Relaxed structures from a DFT study of Co(cyclo[CCHCHCHCH])(CO)2 adsorbed on Si-terminated CoSi2(111) precovered with 1.3 Co(Cp) per nm²

They can include metastable forms and reference structures, such as a clean host or a free molecule. Learned potentials proposed many of the starting structures, and made any amorphous part.

A slab (C17Co51H14O2Si96), relaxed in rev-vdW-DF2 with the first 72 atoms held:
180
Lattice="13.1029 0 0 -6.5515 11.3475 0 0 0 27.5" pbc="T T F"
Si 4.368 0 6
Si 10.919 0 6
Si 1.092 1.891 6
Si 7.643 1.891 6
Si -2.184 3.783 6
Si 4.368 3.783 6
Si 1.092 5.674 6
Si 7.643 5.674 6
Si -2.184 7.565 6
Si 4.368 7.565 6
Si -5.46 9.456 6
Si 1.092 9.456 6
Co 2.184 0 6.772
Co 8.735 0 6.772
Co -1.092 1.891 6.772
Co 5.46 1.891 6.772
Co 2.184 3.783 6.772
Co 8.735 3.783 6.772
Co -1.092 5.674 6.772
Co 5.459 5.674 6.772
Co -4.368 7.565 6.772
Co 2.184 7.565 6.772
Co -1.092 9.456 6.772
Co 5.459 9.456 6.772
Si 0 0 7.544
Si 6.551 0 7.544
Si 3.276 1.891 7.544
Si 9.827 1.891 7.544
Si 0 3.783 7.544
Si 6.551 3.783 7.544
Si -3.276 5.674 7.544
Si 3.276 5.674 7.544
Si 0 7.565 7.544
Si 6.551 7.565 7.544
Si -3.276 9.456 7.544
Si 3.276 9.456 7.544
Si 2.184 0 9.088
Si 8.735 0 9.088
Si -1.092 1.891 9.088
Si 5.46 1.891 9.088
Si 2.184 3.783 9.088
Si 8.735 3.783 9.088
Si -1.092 5.674 9.088
Si 5.459 5.674 9.088
Si -4.368 7.565 9.088
Si 2.184 7.565 9.088
Si -1.092 9.456 9.088
Si 5.459 9.456 9.088
Co 0 0 9.861
Co 6.551 0 9.861
Co 3.276 1.891 9.861
Co 9.827 1.891 9.861
Co 0 3.783 9.861
Co 6.551 3.783 9.861
Co -3.276 5.674 9.861
Co 3.276 5.674 9.861
Co 0 7.565 9.861
Co 6.551 7.565 9.861
Co -3.276 9.456 9.861
Co 3.276 9.456 9.861
Si 4.368 0 10.633
Si 10.919 0 10.633
Si 1.092 1.891 10.633
Si 7.643 1.891 10.633
Si -2.184 3.783 10.633
Si 4.368 3.783 10.633
Si 1.092 5.674 10.633
Si 7.643 5.674 10.633
Si -2.184 7.565 10.633
Si 4.368 7.565 10.633
Si -5.46 9.456 10.633
Si 1.092 9.456 10.633
Si 6.564 0.009 12.183
Si 3.285 1.9 12.176
Si 9.82 1.892 12.179
Si 0.006 3.78 12.185
Si 6.557 3.781 12.175
Si 3.276 5.665 12.18
Si 9.821 5.67 12.186
Si -0.006 7.561 12.181
Si 6.564 7.559 12.183
Si -3.288 9.438 12.183
Si 3.259 9.473 12.182
Si -6.549 11.343 12.18
Co 1.11 1.888 12.94
Co 1.096 5.672 12.946
Co 4.364 7.579 12.893
Co -2.184 11.339 12.893
Co 4.367 11.346 12.948
Co 7.641 1.9 12.969
Co -2.183 3.782 12.954
Co 4.372 3.784 12.956
Co 7.644 5.667 12.968
Co -2.194 7.56 12.954
Co 7.643 9.447 12.961
Co 1.082 9.46 12.951
Si 8.735 0.012 13.739
Si -1.083 1.891 13.674
Si 5.459 1.892 13.701
Si 2.184 3.785 13.739
Si 8.739 3.78 13.736
Si -1.09 5.673 13.699
Si 5.462 5.679 13.691
Si 2.18 7.571 13.695
Si -1.098 9.452 13.709
Si 5.461 9.459 13.705
Si -4.366 11.34 13.703
Si 8.733 7.548 13.765
Si 4.355 7.574 15.139
Si -2.186 11.343 15.137
Si 1.13 1.876 15.24
Si 7.611 1.913 15.292
Si 4.355 3.785 15.256
Si 10.917 3.783 15.273
Si 7.629 5.642 15.29
Si 1.104 5.688 15.252
Si -2.18 7.564 15.264
Si 7.651 9.428 15.265
Si 1.075 9.468 15.251
Si 4.377 11.346 15.257
Co -1.035 1.879 15.949
Co 5.399 1.843 16.003
Co 8.741 3.763 16.037
Co -1.073 5.693 15.994
Co 5.403 5.731 15.985
Co 2.225 7.588 16.012
Co 5.436 9.41 16.027
Co -1.128 9.508 16.037
Co -4.305 11.316 16.026
Co 8.724 0.025 16.06
Co 2.182 3.787 16.081
Co 8.748 7.505 16.11
Si -0.005 3.78 16.649
Si 3.252 9.51 16.636
Si -6.528 11.333 16.636
Si 6.56 0.007 16.66
Si 3.248 1.908 16.67
Si 9.904 1.878 16.694
Si 6.48 3.785 16.699
Si 3.254 5.668 16.659
Si 0.006 7.584 16.657
Si 6.56 7.564 16.655
Si -3.3 9.394 16.672
Si -3.223 5.596 16.805
Co 4.293 7.619 17.761
Co -2.218 11.322 17.772
C 7.233 3.908 18.414
C 10.283 2.251 18.553
Co 9.373 4.037 18.722
H 7.444 6.133 18.686
H 7.644 1.785 19.025
C 7.591 5.136 19.094
C -2.214 4.714 19.215
C 7.705 2.844 19.27
H 2.2 8.854 19.303
H 2.45 6.166 19.427
C 3.269 6.882 19.43
C 3.136 8.305 19.372
C 4.446 8.879 19.433
H -1.672 9.068 19.448
H 4.678 9.942 19.413
H -4.206 10.032 19.401
C -3.295 10.626 19.428
C 3.324 0.706 19.452
C 4.704 1.082 19.504
H 2.473 1.384 19.455
O 10.752 1.637 19.465
H 5.087 2.099 19.529
C 4.663 6.574 19.531
C 5.388 7.808 19.529
C -1.958 10.117 19.462
C -1.064 11.232 19.51
H 5.093 5.578 19.593
H 6.465 7.923 19.623
H 0.02 11.171 19.577
O -1.276 5.154 19.739
C 8.22 4.828 20.321
C 8.307 3.401 20.43
H 8.608 5.546 21.041
H 8.775 2.843 21.237

A slab (C17Co51H14O2Si96), relaxed in rev-vdW-DF2 with the first 72 atoms held:
180
Lattice="13.1029 0 0 -6.5515 11.3475 0 0 0 27.5" pbc="T T F"
Si 4.368 0 6
Si 10.919 0 6
Si 1.092 1.891 6
Si 7.643 1.891 6
Si -2.184 3.783 6
Si 4.368 3.783 6
Si 1.092 5.674 6
Si 7.643 5.674 6
Si -2.184 7.565 6
Si 4.368 7.565 6
Si -5.46 9.456 6
Si 1.092 9.456 6
Co 2.184 0 6.772
Co 8.735 0 6.772
Co -1.092 1.891 6.772
Co 5.46 1.891 6.772
Co 2.184 3.783 6.772
Co 8.735 3.783 6.772
Co -1.092 5.674 6.772
Co 5.459 5.674 6.772
Co -4.368 7.565 6.772
Co 2.184 7.565 6.772
Co -1.092 9.456 6.772
Co 5.459 9.456 6.772
Si 0 0 7.544
Si 6.551 0 7.544
Si 3.276 1.891 7.544
Si 9.827 1.891 7.544
Si 0 3.783 7.544
Si 6.551 3.783 7.544
Si -3.276 5.674 7.544
Si 3.276 5.674 7.544
Si 0 7.565 7.544
Si 6.551 7.565 7.544
Si -3.276 9.456 7.544
Si 3.276 9.456 7.544
Si 2.184 0 9.088
Si 8.735 0 9.088
Si -1.092 1.891 9.088
Si 5.46 1.891 9.088
Si 2.184 3.783 9.088
Si 8.735 3.783 9.088
Si -1.092 5.674 9.088
Si 5.459 5.674 9.088
Si -4.368 7.565 9.088
Si 2.184 7.565 9.088
Si -1.092 9.456 9.088
Si 5.459 9.456 9.088
Co 0 0 9.861
Co 6.551 0 9.861
Co 3.276 1.891 9.861
Co 9.827 1.891 9.861
Co 0 3.783 9.861
Co 6.551 3.783 9.861
Co -3.276 5.674 9.861
Co 3.276 5.674 9.861
Co 0 7.565 9.861
Co 6.551 7.565 9.861
Co -3.276 9.456 9.861
Co 3.276 9.456 9.861
Si 4.368 0 10.633
Si 10.919 0 10.633
Si 1.092 1.891 10.633
Si 7.643 1.891 10.633
Si -2.184 3.783 10.633
Si 4.368 3.783 10.633
Si 1.092 5.674 10.633
Si 7.643 5.674 10.633
Si -2.184 7.565 10.633
Si 4.368 7.565 10.633
Si -5.46 9.456 10.633
Si 1.092 9.456 10.633
Si 6.551 0.016 12.184
Si 3.293 1.883 12.18
Si 9.825 1.894 12.173
Si -0.007 3.79 12.182
Si 6.557 3.779 12.183
Si 3.279 5.678 12.176
Si 9.829 5.667 12.186
Si -0.003 7.554 12.183
Si 6.549 7.569 12.187
Si -3.282 9.441 12.18
Si 3.282 9.475 12.178
Si 6.545 11.335 12.183
Co 1.101 1.891 12.896
Co 4.365 3.781 12.943
Co 4.358 7.585 12.938
Co 1.091 9.462 12.901
Co -2.185 11.332 12.939
Co 10.921 0.007 12.964
Co 7.655 1.893 12.968
Co 10.916 3.777 12.965
Co 1.097 5.673 12.952
Co 7.646 5.678 12.956
Co -2.184 7.556 12.951
Co 7.642 9.45 12.956
Si 8.739 0.01 13.719
Si -1.087 1.897 13.702
Si 5.463 1.889 13.711
Si 2.183 3.783 13.704
Si 8.733 3.786 13.725
Si -1.092 5.668 13.737
Si 5.456 5.681 13.663
Si -4.365 7.558 13.729
Si 2.181 7.571 13.702
Si -1.091 9.45 13.706
Si 5.462 9.461 13.743
Si -4.366 11.34 13.699
Si 1.113 1.881 15.141
Si 1.095 9.471 15.146
Si 4.34 7.588 15.24
Si -2.184 11.322 15.239
Si 10.925 0.009 15.271
Si 7.637 1.901 15.296
Si 4.344 3.785 15.254
Si 10.912 3.773 15.283
Si 1.096 5.672 15.254
Si 7.633 5.659 15.283
Si -2.178 7.568 15.259
Si -5.441 9.445 15.263
Co 5.414 5.698 15.933
Co 2.171 0.026 16.02
Co -0.997 1.891 16.005
Co 5.448 1.88 16.01
Co 2.15 3.739 16.033
Co 8.733 3.773 16.018
Co -4.343 7.547 16.046
Co 2.143 7.621 16.024
Co -1.032 9.455 16.03
Co 2.161 11.304 16.035
Co -1.101 5.672 16.056
Co 5.467 9.456 16.078
Si 3.318 1.884 16.629
Si 3.257 5.689 16.649
Si -0.022 7.528 16.646
Si 6.549 7.553 16.639
Si 6.531 0.024 16.658
Si 9.883 1.871 16.688
Si -0.01 3.806 16.671
Si 6.474 3.804 16.692
Si -3.259 9.455 16.677
Si 3.306 9.461 16.673
Si 6.551 11.325 16.663
Si 9.824 5.619 16.789
Co 1.191 1.853 17.758
Co 1.076 9.421 17.764
C 7.044 3.979 18.464
C 10.039 2.317 18.563
Co 9.162 4.114 18.738
H 7.159 6.207 18.784
H 7.448 1.856 19.057
C -2.471 4.885 19.225
C 7.36 5.206 19.157
H 3.603 1.76 19.348
C 7.519 2.913 19.308
H -4.595 10.952 19.34
C 1.645 0.644 19.399
C 2.514 1.782 19.377
H 0.992 7.047 19.395
C 1.029 8.134 19.418
H -1.147 8.696 19.418
C -0.105 9.006 19.44
C 0.299 1.117 19.505
O 10.421 1.69 19.518
C 0.336 2.545 19.543
C 1.701 2.958 19.458
H 2.063 3.983 19.452
H 3.232 8.575 19.468
C 2.208 8.942 19.455
C 1.806 10.315 19.507
C 0.375 10.352 19.495
H 12.502 0.512 19.568
H -0.249 11.242 19.557
H 2.48 11.168 19.552
H -0.521 3.197 19.657
O -1.585 5.415 19.763
C 8.01 4.893 20.372
C 8.126 3.469 20.467
H 8.39 5.611 21.097
H 8.614 2.914 21.264

A slab (C17Co51H14O2Si96), relaxed in rev-vdW-DF2 with the first 72 atoms held:
180
Lattice="13.1029 0 0 -6.5515 11.3475 0 0 0 27.5" pbc="T T F"
Si 4.368 0 6
Si 10.919 0 6
Si 1.092 1.891 6
Si 7.643 1.891 6
Si -2.184 3.783 6
Si 4.368 3.783 6
Si 1.092 5.674 6
Si 7.643 5.674 6
Si -2.184 7.565 6
Si 4.368 7.565 6
Si -5.46 9.456 6
Si 1.092 9.456 6
Co 2.184 0 6.772
Co 8.735 0 6.772
Co -1.092 1.891 6.772
Co 5.46 1.891 6.772
Co 2.184 3.783 6.772
Co 8.735 3.783 6.772
Co -1.092 5.674 6.772
Co 5.459 5.674 6.772
Co -4.368 7.565 6.772
Co 2.184 7.565 6.772
Co -1.092 9.456 6.772
Co 5.459 9.456 6.772
Si 0 0 7.544
Si 6.551 0 7.544
Si 3.276 1.891 7.544
Si 9.827 1.891 7.544
Si 0 3.783 7.544
Si 6.551 3.783 7.544
Si -3.276 5.674 7.544
Si 3.276 5.674 7.544
Si 0 7.565 7.544
Si 6.551 7.565 7.544
Si -3.276 9.456 7.544
Si 3.276 9.456 7.544
Si 2.184 0 9.088
Si 8.735 0 9.088
Si -1.092 1.891 9.088
Si 5.46 1.891 9.088
Si 2.184 3.783 9.088
Si 8.735 3.783 9.088
Si -1.092 5.674 9.088
Si 5.459 5.674 9.088
Si -4.368 7.565 9.088
Si 2.184 7.565 9.088
Si -1.092 9.456 9.088
Si 5.459 9.456 9.088
Co 0 0 9.861
Co 6.551 0 9.861
Co 3.276 1.891 9.861
Co 9.827 1.891 9.861
Co 0 3.783 9.861
Co 6.551 3.783 9.861
Co -3.276 5.674 9.861
Co 3.276 5.674 9.861
Co 0 7.565 9.861
Co 6.551 7.565 9.861
Co -3.276 9.456 9.861
Co 3.276 9.456 9.861
Si 4.368 0 10.633
Si 10.919 0 10.633
Si 1.092 1.891 10.633
Si 7.643 1.891 10.633
Si -2.184 3.783 10.633
Si 4.368 3.783 10.633
Si 1.092 5.674 10.633
Si 7.643 5.674 10.633
Si -2.184 7.565 10.633
Si 4.368 7.565 10.633
Si -5.46 9.456 10.633
Si 1.092 9.456 10.633
Si 6.568 0.022 12.177
Si 3.283 1.918 12.183
Si 9.829 1.903 12.174
Si -0.018 3.786 12.179
Si 6.562 3.793 12.168
Si 3.273 5.687 12.165
Si 9.787 5.658 12.191
Si 6.561 7.546 12.171
Si 0.007 7.579 12.175
Si 3.29 9.419 12.189
Si -3.283 9.466 12.172
Si -6.535 11.345 12.178
Co 4.372 0.004 12.923
Co 1.091 1.899 12.937
Co 1.087 5.683 12.928
Co -2.196 7.563 12.884
Co 7.647 9.447 12.944
Co 1.101 9.467 12.943
Co 4.372 11.342 12.886
Co 7.666 1.918 12.976
Co 4.377 3.821 12.973
Co 10.892 3.783 12.977
Co 4.395 7.532 13.009
Co 7.621 5.662 13.053
Si 2.192 0.012 13.715
Si 8.75 0.002 13.696
Si -1.091 1.889 13.688
Si 5.459 1.9 13.653
Si 2.176 3.791 13.693
Si -1.099 5.68 13.673
Si -4.365 7.566 13.715
Si 2.188 7.568 13.729
Si -1.091 9.462 13.674
Si 5.465 9.453 13.698
Si 8.735 3.789 13.829
Si 5.457 5.668 13.766
Si -2.18 7.576 15.118
Si 4.383 11.339 15.125
Si 1.092 1.895 15.236
Si 1.074 5.674 15.208
Si -5.434 9.484 15.22
Si 1.1 9.47 15.237
Si -2.179 11.334 15.222
Si 7.671 1.873 15.274
Si 4.345 3.824 15.275
Si 10.903 3.777 15.284
Si 4.395 7.528 15.326
Si 7.598 5.671 15.362
Co 5.465 1.879 15.921
Co 11.994 1.845 16.005
Co 2.167 3.789 16.002
Co -1.107 5.718 15.988
Co -1.115 9.407 15.99
Co 5.456 9.506 16.019
Co 2.255 11.341 16.029
Co 2.2 0.01 16.056
Co -4.314 7.577 16.055
Co 2.193 7.566 16.051
Co 8.726 3.789 16.335
Si 0.051 0.009 16.64
Si 3.285 1.896 16.64
Si 9.857 1.883 16.646
Si 6.479 3.708 16.646
Si -3.22 5.699 16.612
Co 5.425 5.729 16.576
Si 0.047 7.564 16.595
Si -0.004 11.335 16.63
Si -0.003 3.787 16.651
Si 3.13 5.67 16.724
Si 6.614 7.696 16.677
Si 3.275 9.424 16.65
Si -3.277 9.499 16.659
Co 10.938 0.002 17.754
Co -2.103 7.59 17.757
C 7.975 3.925 18.206
C 5.197 6.17 18.357
H 8.085 6.152 18.553
Co 5.969 4.391 18.79
H 7.321 1.871 18.86
C 7.855 5.173 18.968
C 7.467 2.921 19.117
O 4.867 6.988 19.163
H 0.002 8.876 19.231
C 4.418 3.765 19.284
H -0.179 6.176 19.347
C -0.916 8.302 19.331
C 11.915 0.773 19.433
H -0.347 1.463 19.416
C -1.012 6.875 19.396
C -2.237 8.84 19.431
H -2.498 9.896 19.435
H 6.358 10.102 19.423
C 5.445 10.692 19.435
C 10.53 1.135 19.454
H 10.133 2.148 19.495
C -2.392 6.53 19.533
H 3.858 9.11 19.487
C 4.114 10.167 19.46
H 2.124 11.208 19.475
C 3.209 11.274 19.471
H -2.787 5.523 19.637
C -3.148 7.746 19.561
H -4.227 7.836 19.661
O 3.456 3.334 19.764
C 7.073 3.536 20.349
C 7.365 4.931 20.275
H 7.189 5.672 21.051
H 6.63 3.019 21.199

A slab (C17Co51H14O2Si96), relaxed in rev-vdW-DF2 with the first 72 atoms held:
180
Lattice="13.1029 0 0 -6.5515 11.3475 0 0 0 27.5" pbc="T T F"
Si 4.368 0 6
Si 10.919 0 6
Si 1.092 1.891 6
Si 7.643 1.891 6
Si -2.184 3.783 6
Si 4.368 3.783 6
Si 1.092 5.674 6
Si 7.643 5.674 6
Si -2.184 7.565 6
Si 4.368 7.565 6
Si -5.46 9.456 6
Si 1.092 9.456 6
Co 2.184 0 6.772
Co 8.735 0 6.772
Co -1.092 1.891 6.772
Co 5.46 1.891 6.772
Co 2.184 3.783 6.772
Co 8.735 3.783 6.772
Co -1.092 5.674 6.772
Co 5.459 5.674 6.772
Co -4.368 7.565 6.772
Co 2.184 7.565 6.772
Co -1.092 9.456 6.772
Co 5.459 9.456 6.772
Si 0 0 7.544
Si 6.551 0 7.544
Si 3.276 1.891 7.544
Si 9.827 1.891 7.544
Si 0 3.783 7.544
Si 6.551 3.783 7.544
Si -3.276 5.674 7.544
Si 3.276 5.674 7.544
Si 0 7.565 7.544
Si 6.551 7.565 7.544
Si -3.276 9.456 7.544
Si 3.276 9.456 7.544
Si 2.184 0 9.088
Si 8.735 0 9.088
Si -1.092 1.891 9.088
Si 5.46 1.891 9.088
Si 2.184 3.783 9.088
Si 8.735 3.783 9.088
Si -1.092 5.674 9.088
Si 5.459 5.674 9.088
Si -4.368 7.565 9.088
Si 2.184 7.565 9.088
Si -1.092 9.456 9.088
Si 5.459 9.456 9.088
Co 0 0 9.861
Co 6.551 0 9.861
Co 3.276 1.891 9.861
Co 9.827 1.891 9.861
Co 0 3.783 9.861
Co 6.551 3.783 9.861
Co -3.276 5.674 9.861
Co 3.276 5.674 9.861
Co 0 7.565 9.861
Co 6.551 7.565 9.861
Co -3.276 9.456 9.861
Co 3.276 9.456 9.861
Si 4.368 0 10.633
Si 10.919 0 10.633
Si 1.092 1.891 10.633
Si 7.643 1.891 10.633
Si -2.184 3.783 10.633
Si 4.368 3.783 10.633
Si 1.092 5.674 10.633
Si 7.643 5.674 10.633
Si -2.184 7.565 10.633
Si 4.368 7.565 10.633
Si -5.46 9.456 10.633
Si 1.092 9.456 10.633
Si 6.549 0.003 12.177
Si 3.273 1.909 12.174
Si 9.81 1.884 12.192
Si -0.007 3.791 12.185
Si 6.542 3.762 12.187
Si 3.277 5.651 12.188
Si 9.817 5.657 12.183
Si -0.001 7.55 12.176
Si 6.557 7.567 12.185
Si -3.284 9.464 12.178
Si 3.297 9.464 12.177
Si 6.551 11.342 12.179
Co 4.354 0.038 12.945
Co 1.091 1.89 12.909
Co 7.635 5.662 12.935
Co -2.196 7.546 12.915
Co 4.363 7.559 12.915
Co 1.12 9.45 12.917
Co 7.624 1.879 12.981
Co 4.37 3.763 12.981
Co 10.914 3.778 12.952
Co 1.094 5.672 12.961
Co -5.462 9.461 12.963
Co 4.379 11.346 12.951
Si -1.093 9.453 13.587
Si 2.183 0.001 13.729
Si 12.006 1.893 13.71
Si 2.18 3.785 13.735
Si 8.727 3.771 13.723
Si -1.1 5.678 13.736
Si 5.461 5.667 13.706
Si -4.365 7.558 13.709
Si 2.182 7.558 13.727
Si 5.462 9.455 13.739
Si 2.191 11.339 13.725
Si 5.459 1.886 13.809
Si 1.081 1.878 15.157
Si 7.652 5.687 15.238
Si -2.166 7.602 15.226
Si 4.343 7.559 15.167
Si 1.126 9.405 15.215
Si 4.333 0.025 15.251
Si 7.622 1.869 15.307
Si 4.371 3.75 15.293
Si -2.183 3.802 15.264
Si 1.076 5.696 15.27
Si -5.457 9.459 15.271
Si 4.366 11.339 15.259
Co -1.062 9.533 15.798
Co -1.043 1.887 16.025
Co 8.733 3.789 16.026
Co 5.423 5.703 16.014
Co -4.344 7.581 16.017
Co 2.181 11.333 16.036
Co 2.141 0.024 16.065
Co 2.134 3.732 16.059
Co -1.089 5.733 16.064
Co 2.214 7.547 16.076
Co 5.415 9.387 16.075
Co 5.434 1.874 16.259
Si -0.052 3.833 16.649
Si 3.249 5.627 16.647
Si 6.609 7.542 16.636
Si 3.229 1.89 16.681
Si 9.835 1.888 16.665
Si 6.57 3.84 16.669
Si -3.28 5.685 16.713
Si 3.24 9.468 16.707
Si 6.511 11.3 16.662
Si -0.088 7.717 16.838
Si -3.151 9.431 16.755
Si 0.082 11.185 16.881
Co 1.026 1.914 17.789
Co 4.418 7.483 17.769
C 5.801 1.031 18.13
Co -1.126 9.426 18.29
H -2.702 11.295 18.521
C 4.824 0.237 18.914
H 7.562 2.195 18.874
C 6.657 1.635 19.109
C -2.231 8.447 19.238
H -1.105 3.067 19.346
H 6.49 6.225 19.33
C 0.31 9.496 19.276
C -0.149 2.553 19.403
H 1.328 4.243 19.436
H 4.009 5.162 19.418
C 4.242 6.225 19.424
C 5.559 6.784 19.384
H 6.258 8.914 19.445
H 12.353 0.391 19.465
C 0.042 1.136 19.46
C 2.128 2.142 19.547
C 1.14 3.172 19.459
C 3.306 7.302 19.523
C 5.432 8.207 19.453
C 4.042 8.528 19.539
C 1.447 0.882 19.553
H 3.203 2.281 19.64
H 2.225 7.213 19.577
H 3.611 9.521 19.639
H -4.639 11.249 19.617
O -2.885 7.788 19.938
O 1.184 9.561 20.04
C 5.098 0.45 20.283
C 6.218 1.295 20.395
H 4.543 0.012 21.112
H 6.695 1.597 21.327
